Relaxed point defects in Ti2GeSi3 (Pmmn)

Each is one defect in a periodic cell, named by the atoms that it adds and removes. Nearby atoms may have rearranged, and its site needn't be the most stable one. Unless it was free, the lattice is the bulk crystal's, which may come from another functional.

Cr in place of one Ti atom (CrGe16Si48Ti31, net moment 2.4 μB), relaxed in r2SCAN:
96
Lattice="7.1059 -7.164 0 0 -14.3279 0 0 -28.6558 -13.816" pbc="T T T"
Si 4.441 -43.879 -13.811
Si 6.216 -42.091 -13.813
Si 4.438 -40.297 -13.814
Si 6.216 -38.504 -13.813
Si 0.888 -36.718 -13.814
Si 4.441 -36.715 -13.811
Si 2.666 -34.927 -13.813
Si 4.444 -33.133 -13.814
Si 2.666 -31.34 -13.813
Si 0.888 -29.548 -13.814
Ti 4.439 -42.088 -11.816
Ti 0.888 -38.507 -11.825
Ti 4.439 -38.506 -11.816
Ti 0.888 -34.927 -11.819
Ti 4.444 -34.924 -11.816
Ti 0.888 -31.34 -11.819
Ti 4.444 -31.343 -11.816
Ti 0.888 -27.759 -11.825
Ge 6.218 -40.297 -11.168
Ge 2.665 -33.133 -11.168
Ge 2.662 -36.726 -11.142
Ge 6.22 -36.704 -11.142
Ge 6.231 -33.133 -11.135
Ge 6.22 -29.562 -11.142
Ge 2.662 -29.54 -11.142
Ge 2.651 -25.969 -11.135
Si 6.215 -38.51 -9.481
Si 2.667 -34.921 -9.481
Si 2.667 -31.346 -9.481
Si 6.215 -27.757 -9.481
Si 6.257 -34.899 -9.433
Si 6.257 -31.367 -9.433
Si 2.626 -27.735 -9.433
Si 2.626 -24.203 -9.433
Ti 4.441 -36.715 -8.897
Ti 0.888 -33.133 -8.893
Ti 4.428 -33.133 -8.896
Ti 0.888 -29.577 -8.893
Ti 4.441 -29.551 -8.897
Ti 4.455 -25.969 -8.896
Ti 0.888 -22.362 -8.893
Cr 0.888 -25.969 -8.774
Si 6.219 -33.133 -6.924
Si 4.441 -31.343 -6.919
Si 2.665 -29.554 -6.914
Si 6.218 -29.549 -6.914
Si 0.888 -27.762 -6.933
Si 4.442 -27.76 -6.919
Si 2.664 -25.969 -6.924
Si 6.215 -25.969 -6.912
Si 0.888 -24.177 -6.933
Si 4.442 -24.179 -6.919
Si 2.665 -22.385 -6.914
Si 6.218 -22.39 -6.914
Si 0.888 -20.597 -6.912
Si 4.441 -20.596 -6.919
Si 2.667 -18.805 -6.912
Si 0.888 -17.013 -6.912
Ti 6.217 -27.761 -4.93
Ti 2.661 -24.181 -4.945
Ti 6.217 -24.178 -4.93
Ti 2.666 -20.597 -4.93
Ti 6.221 -20.594 -4.945
Ti 2.666 -17.014 -4.93
Ti 6.221 -17.017 -4.945
Ti 2.661 -13.43 -4.945
Si 4.438 -25.969 -4.35
Si 4.445 -18.805 -4.35
Si 0.888 -22.388 -4.35
Si 4.441 -22.387 -4.346
Si 0.888 -18.805 -4.344
Si 0.888 -15.223 -4.35
Si 4.441 -15.223 -4.346
Si 0.888 -11.641 -4.345
Ge 4.44 -24.179 -2.662
Ge 0.888 -20.598 -2.661
Ge 4.442 -20.596 -2.662
Ge 0.888 -17.013 -2.661
Ge 4.442 -17.015 -2.662
Ge 0.888 -13.434 -2.661
Ge 4.44 -13.432 -2.662
Ge 0.888 -9.849 -2.661
Ti 6.218 -22.388 -1.996
Ti 2.666 -18.805 -1.995
Ti 6.218 -18.805 -2.001
Ti 2.664 -15.224 -1.996
Ti 6.218 -15.223 -1.996
Ti 2.664 -11.641 -2.001
Ti 6.216 -11.641 -1.995
Ti 2.664 -8.059 -1.996
Si 6.217 -17.017 0.001
Si 2.665 -13.43 0.001
Si 0.888 -11.641 -0.006
Si 2.665 -9.853 0.001
Si 6.217 -6.266 0.001
Si 0.888 -4.477 0.001

Cr in place of one Ge atom (CrGe15Si48Ti32, net moment 2.3 μB), relaxed in r2SCAN:
96
Lattice="7.1059 -7.164 0 0 -14.3279 0 0 -28.6558 -13.816" pbc="T T T"
Ti 0.888 -27.76 -11.865
Ti 4.438 -42.088 -11.839
Ti 0.888 -38.504 -11.833
Ti 4.441 -38.506 -11.834
Ti 0.888 -34.924 -11.828
Ti 4.445 -34.924 -11.839
Ti 0.888 -31.345 -11.833
Ti 4.441 -31.342 -11.834
Ge 6.216 -40.299 -11.164
Ge 2.667 -36.714 -11.164
Ge 6.222 -36.714 -11.165
Ge 2.667 -33.135 -11.164
Ge 6.222 -33.135 -11.165
Ge 2.661 -29.55 -11.165
Ge 6.216 -29.55 -11.164
Ge 2.661 -25.971 -11.165
Si 6.218 -38.505 -9.479
Si 2.667 -34.924 -9.479
Si 6.219 -34.924 -9.473
Si 2.665 -31.341 -9.479
Si 6.218 -31.343 -9.479
Si 2.663 -27.76 -9.473
Si 6.215 -27.76 -9.479
Si 2.665 -24.18 -9.479
Ti 4.444 -36.716 -8.891
Ti 0.888 -33.131 -8.894
Ti 4.444 -33.132 -8.891
Ti 4.439 -29.552 -8.891
Ti 0.888 -29.549 -8.897
Ti 0.888 -25.972 -8.897
Ti 4.439 -25.968 -8.891
Ti 0.888 -22.39 -8.894
Si 6.225 -33.141 -6.891
Si 4.441 -31.342 -6.903
Si 6.218 -29.558 -6.906
Si 2.657 -29.544 -6.891
Si 0.888 -27.76 -6.877
Si 4.441 -27.76 -6.909
Si 2.657 -25.977 -6.891
Si 6.218 -25.963 -6.906
Si 0.888 -24.194 -6.899
Si 4.441 -24.178 -6.903
Si 2.664 -22.394 -6.906
Si 6.225 -22.38 -6.891
Si 0.888 -20.596 -6.919
Si 4.441 -20.596 -6.909
Si 2.664 -18.799 -6.906
Si 0.888 -16.999 -6.899
Ti 6.22 -27.76 -4.938
Ti 2.648 -24.194 -4.92
Ti 6.235 -24.163 -4.92
Ti 2.662 -20.596 -4.938
Ti 6.211 -20.596 -4.907
Ti 2.648 -16.999 -4.92
Ti 6.235 -17.03 -4.92
Ti 2.671 -13.432 -4.907
Si 4.441 -25.958 -4.364
Si 0.888 -22.385 -4.384
Si 4.441 -22.399 -4.364
Si 0.888 -18.808 -4.384
Si 4.441 -18.794 -4.364
Si 4.441 -15.235 -4.364
Si 0.888 -15.058 -4.018
Si 0.888 -11.807 -4.018
Ge 4.441 -24.178 -2.675
Ge 0.888 -20.596 -2.687
Ge 4.46 -20.596 -2.693
Ge 0.888 -17.062 -2.683
Ge 4.441 -17.014 -2.675
Ge 4.422 -13.432 -2.693
Ge 0.888 -9.802 -2.683
Cr 0.888 -13.432 -2.082
Ti 6.17 -22.458 -2.043
Ti 2.668 -18.821 -2.012
Ti 6.17 -18.735 -2.043
Ti 2.713 -15.294 -2.043
Ti 6.214 -15.207 -2.012
Ti 6.214 -11.657 -2.012
Ti 2.713 -11.571 -2.043
Ti 2.668 -8.043 -2.012
Si 6.229 -20.596 -0.081
Si 0.888 -15.223 -0.07
Si 2.653 -13.432 -0.081
Si 0.888 -11.642 -0.07
Si 4.445 -18.808 -0.021
Si 2.663 -17.016 -0.02
Si 6.219 -17.012 -0.02
Si 4.437 -15.221 -0.021
Si 6.216 -13.432 -0.014
Si 4.437 -11.644 -0.021
Si 6.219 -9.852 -0.02
Si 2.663 -9.848 -0.02
Si 0.888 -8.058 -0.013
Si 4.445 -8.057 -0.021
Si 2.667 -6.268 -0.014
Si 0.888 -4.479 -0.013

Cr in place of one Si atom (CrGe16Si47Ti32, net moment 4.1 μB), relaxed in r2SCAN:
96
Lattice="7.1059 -7.164 0 0 -14.3279 0 0 -28.6558 -13.816" pbc="T T T"
Si 2.663 -45.657 -13.811
Si 6.22 -45.684 -13.811
Si 4.442 -43.88 -13.814
Si 0.888 -40.307 -13.811
Si 4.442 -40.297 -13.814
Si 2.663 -38.52 -13.811
Si 6.22 -38.493 -13.811
Si 0.888 -36.728 -13.812
Si 4.44 -36.716 -13.814
Si 0.888 -33.121 -13.812
Si 4.44 -33.133 -13.814
Si 0.888 -29.542 -13.811
Ti 4.456 -42.088 -11.831
Ti 0.888 -38.52 -11.802
Ti 4.441 -38.506 -11.81
Ti 0.888 -34.924 -11.821
Ti 4.426 -34.924 -11.831
Ti 0.888 -31.329 -11.802
Ti 4.441 -31.342 -11.81
Ti 0.888 -27.76 -11.813
Ge 6.221 -40.294 -11.178
Ge 2.661 -36.718 -11.178
Ge 2.661 -33.13 -11.178
Ge 6.221 -29.554 -11.178
Ge 6.211 -36.675 -11.103
Ge 6.211 -33.173 -11.103
Ge 2.671 -29.511 -11.103
Ge 2.671 -26.009 -11.103
Si 6.201 -38.524 -9.488
Si 2.667 -34.924 -9.492
Si 2.681 -31.36 -9.488
Si 6.201 -31.324 -9.488
Si 6.215 -27.76 -9.492
Si 2.681 -24.161 -9.488
Si 6.285 -34.924 -9.276
Si 2.598 -27.76 -9.276
Ti 4.429 -36.713 -8.898
Ti 0.888 -33.141 -8.9
Ti 4.429 -33.135 -8.898
Ti 0.888 -29.647 -8.935
Ti 4.453 -29.549 -8.898
Ti 4.453 -25.971 -8.898
Ti 0.888 -25.874 -8.935
Ti 0.888 -22.38 -8.9
Cr 0.888 -27.76 -6.955
Si 6.223 -33.134 -6.904
Si 4.441 -31.342 -6.911
Si 2.659 -29.55 -6.904
Si 6.219 -29.547 -6.91
Si 4.44 -27.76 -6.906
Si 2.659 -25.97 -6.904
Si 6.219 -25.974 -6.91
Si 0.888 -24.165 -6.91
Si 4.441 -24.178 -6.911
Si 2.664 -22.383 -6.91
Si 6.223 -22.386 -6.904
Si 0.888 -20.596 -6.912
Si 4.442 -20.596 -6.906
Si 2.664 -18.81 -6.91
Si 0.888 -17.028 -6.91
Ti 6.223 -27.76 -4.919
Ti 2.669 -24.163 -4.921
Ti 6.214 -24.193 -4.921
Ti 2.659 -20.596 -4.919
Ti 6.147 -20.596 -4.888
Ti 2.669 -17.029 -4.921
Ti 6.214 -16.999 -4.921
Ti 2.735 -13.432 -4.888
Si 0.888 -15.189 -4.525
Si 0.888 -11.676 -4.525
Si 4.455 -25.959 -4.332
Si 0.888 -22.384 -4.331
Si 4.428 -22.398 -4.332
Si 0.888 -18.809 -4.331
Si 4.428 -18.795 -4.332
Si 4.455 -15.234 -4.332
Ge 0.888 -20.596 -2.65
Ge 4.43 -20.596 -2.659
Ge 0.888 -16.976 -2.708
Ge 0.888 -13.432 -2.741
Ge 4.453 -13.432 -2.659
Ge 0.888 -9.889 -2.708
Ge 4.441 -24.178 -2.641
Ge 4.441 -17.014 -2.641
Ti 6.218 -22.383 -1.998
Ti 2.653 -18.796 -1.991
Ti 6.218 -18.809 -1.998
Ti 2.664 -15.219 -1.998
Ti 6.229 -15.233 -1.991
Ti 2.664 -11.645 -1.998
Ti 6.229 -11.632 -1.991
Ti 2.653 -8.069 -1.991
Si 6.216 -20.596 -0.002
Si 2.666 -13.432 -0.002
Si 6.222 -13.432 -0.003
Si 2.66 -6.268 -0.003
